Relaxed point defects in C4Al4Si (P63mc)

Each is one defect in a periodic cell, named by the atoms that it adds and removes. Nearby atoms may have rearranged, and its site needn't be the most stable one. Unless it was free, the lattice is the bulk crystal's, which may come from another functional.

Be in place of one Al atom (Al55BeC56Si14, charge +1), loosely relaxed in r2SCAN:
126
Lattice="-6.552 -5.6742 0 -8.19 2.8371 0 -1.638 2.8371 -21.6872" pbc="T T T"
C -13.098 -0.004 -21.663
C -9.825 -0.004 -21.674
C -6.545 -0.003 -21.674
C -11.461 2.833 -21.663
C -8.186 2.832 -21.664
C -4.908 2.832 -21.664
C -9.821 5.668 -21.674
Al -11.452 -0.947 -20.685
Al -8.182 -0.948 -20.711
Al -13.099 1.893 -20.687
Al -9.821 1.885 -20.686
Al -6.546 1.884 -20.687
Al -3.262 1.894 -20.687
Al -8.184 4.73 -20.687
C -8.185 -0.943 -18.762
C -11.45 -0.949 -18.716
C -13.102 1.899 -18.719
C -9.823 1.89 -18.717
C -6.554 1.887 -18.718
C -3.261 1.903 -18.718
C -8.179 4.74 -18.719
Si -8.178 -2.793 -18.116
Si -13.089 0.004 -18.137
Si -9.787 -0.024 -18.111
Si -6.588 -0.026 -18.117
Si -11.465 2.844 -18.139
Si -8.195 2.843 -18.138
Si -4.917 2.826 -18.138
C -8.178 -2.717 -16.252
C -6.649 -0.061 -16.252
C -13.086 0.009 -16.271
C -4.935 2.821 -16.27
C -11.472 2.855 -16.271
C -8.211 2.856 -16.271
C -9.752 -0.049 -16.247
Al -14.755 -0.905 -15.951
Al -11.452 -0.943 -15.946
Be -8.231 -0.914 -15.861
Al -4.945 -0.926 -15.95
Al -9.843 1.876 -15.948
Al -6.593 1.873 -15.948
Al -3.261 1.934 -15.948
Al -8.174 -2.783 -14.153
Al -9.787 -0.026 -14.151
Al -6.588 -0.035 -14.153
Al -13.088 0.004 -14.119
Al -3.273 0.005 -14.123
Al -8.195 2.846 -14.122
Al -4.915 2.824 -14.12
C -14.745 -0.927 -13.752
C -11.459 -0.947 -13.752
C -4.923 -0.931 -13.752
C -9.835 1.886 -13.755
C -6.566 1.882 -13.755
C -3.261 1.91 -13.756
C -8.198 -0.934 -13.673
Al -14.749 -0.933 -11.828
Al -11.457 -0.939 -11.826
Al -8.193 -0.939 -11.78
Al -4.922 -0.935 -11.829
Al -9.831 1.885 -11.829
Al -6.557 1.881 -11.827
Al -3.265 1.903 -11.83
C -11.47 -2.836 -10.827
C -8.194 -2.839 -10.804
C -13.109 0.003 -10.826
C -9.839 0.005 -10.803
C -6.552 0.005 -10.803
C -3.28 0.003 -10.828
C -8.196 2.838 -10.828
Al -13.112 -1.893 -9.843
Al -9.842 -1.896 -9.829
Al -6.552 -1.896 -9.829
Al -11.475 0.946 -9.835
Al -4.918 0.946 -9.836
Al -1.646 0.943 -9.837
Al -8.198 0.954 -9.829
C -13.108 -1.9 -7.879
C -9.833 -1.9 -7.871
C -6.555 -1.901 -7.872
C -11.472 0.939 -7.874
C -8.193 0.939 -7.872
C -4.915 0.939 -7.875
C -1.642 0.935 -7.875
Si -11.463 -2.844 -7.283
Si -8.187 -2.845 -7.283
Si -13.1 -0.007 -7.283
Si -9.826 -0.005 -7.283
Si -6.548 -0.006 -7.284
Si -3.273 -0.006 -7.283
Si -8.187 2.831 -7.283
C -11.464 -2.841 -5.419
C -8.187 -2.84 -5.419
C -4.911 -2.841 -5.419
C -9.825 -0.003 -5.42
C -6.549 -0.003 -5.42
C -3.273 -0.003 -5.419
C -8.187 2.835 -5.419
Al -13.102 -1.897 -5.092
Al -9.826 -1.896 -5.098
Al -6.549 -1.897 -5.097
Al -11.464 0.941 -5.096
Al -8.188 0.941 -5.098
Al -4.911 0.941 -5.099
Al -1.636 0.941 -5.095
Al -11.461 -2.845 -3.257
Al -8.186 -2.843 -3.255
Al -4.909 -2.844 -3.254
Al -9.823 -0.007 -3.257
Al -6.547 -0.006 -3.257
Al -3.272 -0.007 -3.257
Al -8.185 2.829 -3.255
C -8.186 -4.738 -2.905
C -13.099 -1.901 -2.904
C -9.825 -1.9 -2.902
C -6.548 -1.9 -2.905
C -3.271 -1.9 -2.902
C -8.186 0.936 -2.902
C -4.91 0.937 -2.899
Al -8.192 -4.737 -0.996
Al -13.097 -1.9 -0.995
Al -9.826 -1.898 -0.991
Al -6.552 -1.892 -0.996
Al -3.275 -1.898 -0.992
Al -8.19 0.94 -0.991
Al -4.913 0.939 -0.987

Be in place of one Al atom (Al55BeC56Si14, charge -1), loosely relaxed in r2SCAN:
126
Lattice="-6.552 -5.6742 0 -8.19 2.8371 0 -1.638 2.8371 -21.6872" pbc="T T T"
C -13.102 0 -21.669
C -9.828 -0.002 -21.676
C -6.549 0 -21.676
C -11.465 2.836 -21.668
C -8.19 2.835 -21.669
C -4.911 2.836 -21.668
C -9.825 5.672 -21.677
Al -11.457 -0.944 -20.67
Al -8.184 -0.945 -20.691
Al -13.103 1.895 -20.67
Al -9.824 1.888 -20.671
Al -6.549 1.889 -20.67
Al -3.266 1.895 -20.672
Al -8.187 4.733 -20.671
C -8.191 -0.941 -18.755
C -11.454 -0.943 -18.717
C -13.108 1.901 -18.717
C -9.824 1.896 -18.718
C -6.559 1.894 -18.717
C -3.272 1.903 -18.718
C -8.186 4.746 -18.718
Si -8.194 -2.789 -18.088
Si -13.097 0.007 -18.119
Si -9.795 -0.016 -18.088
Si -6.599 -0.018 -18.089
Si -11.471 2.844 -18.119
Si -4.925 2.834 -18.119
Si -8.2 2.852 -18.119
C -13.086 0.002 -16.268
C -11.47 2.841 -16.268
C -4.929 2.821 -16.267
C -8.203 2.855 -16.268
C -8.19 -2.742 -16.246
C -9.75 -0.048 -16.247
C -6.639 -0.045 -16.247
Al -14.756 -0.912 -15.949
Al -11.433 -0.947 -15.95
Be -8.189 -0.946 -15.918
Al -4.945 -0.932 -15.948
Al -9.826 1.863 -15.949
Al -6.575 1.867 -15.95
Al -3.253 1.915 -15.948
Al -8.191 -2.772 -14.155
Al -9.779 -0.027 -14.156
Al -6.608 -0.025 -14.156
Al -13.095 0.006 -14.121
Al -3.279 0.005 -14.123
Al -4.923 2.833 -14.12
Al -8.199 2.851 -14.121
C -14.748 -0.927 -13.756
C -11.454 -0.941 -13.755
C -4.926 -0.931 -13.757
C -9.831 1.884 -13.757
C -6.563 1.886 -13.756
C -3.265 1.904 -13.758
C -8.192 -0.94 -13.664
Al -14.748 -0.934 -11.853
Al -11.449 -0.939 -11.853
Al -4.921 -0.936 -11.854
Al -9.826 1.879 -11.854
Al -6.552 1.879 -11.853
Al -3.261 1.899 -11.854
Al -8.187 -0.944 -11.802
C -11.465 -2.838 -10.82
C -8.19 -2.845 -10.794
C -13.106 0.001 -10.819
C -9.835 0.002 -10.793
C -6.547 0.003 -10.794
C -3.277 -0.001 -10.82
C -8.192 2.835 -10.82
Al -13.108 -1.895 -9.859
Al -4.916 0.943 -9.85
Al -1.642 0.94 -9.85
Al -9.838 -1.9 -9.843
Al -6.549 -1.898 -9.843
Al -11.471 0.944 -9.85
Al -8.195 0.951 -9.843
C -13.105 -1.901 -7.885
C -9.83 -1.9 -7.877
C -6.553 -1.902 -7.877
C -11.47 0.938 -7.879
C -8.191 0.938 -7.878
C -4.914 0.938 -7.88
C -1.639 0.934 -7.88
Si -11.46 -2.845 -7.287
Si -8.185 -2.846 -7.287
Si -13.098 -0.008 -7.287
Si -9.823 -0.006 -7.288
Si -6.546 -0.008 -7.288
Si -3.271 -0.007 -7.287
Si -8.184 2.83 -7.287
C -11.463 -2.84 -5.421
C -8.187 -2.841 -5.421
C -4.91 -2.841 -5.421
C -9.825 -0.002 -5.422
C -6.548 -0.003 -5.422
C -3.272 -0.003 -5.421
C -8.186 2.835 -5.421
Al -13.102 -1.896 -5.091
Al -9.826 -1.895 -5.097
Al -6.55 -1.896 -5.096
Al -11.464 0.942 -5.095
Al -8.187 0.942 -5.097
Al -4.911 0.941 -5.097
Al -1.636 0.941 -5.094
Al -11.461 -2.844 -3.255
Al -8.187 -2.843 -3.253
Al -4.91 -2.843 -3.252
Al -9.824 -0.006 -3.255
Al -6.548 -0.005 -3.256
Al -3.273 -0.006 -3.255
Al -8.186 2.831 -3.253
C -8.188 -4.736 -2.901
C -13.101 -1.899 -2.9
C -9.826 -1.898 -2.899
C -6.55 -1.898 -2.901
C -3.273 -1.898 -2.898
C -8.188 0.938 -2.899
C -4.912 0.939 -2.896
Al -8.195 -4.735 -0.989
Al -13.101 -1.896 -0.988
Al -9.829 -1.895 -0.985
Al -6.555 -1.891 -0.988
Al -3.279 -1.895 -0.984
Al -8.193 0.943 -0.984
Al -4.916 0.943 -0.98
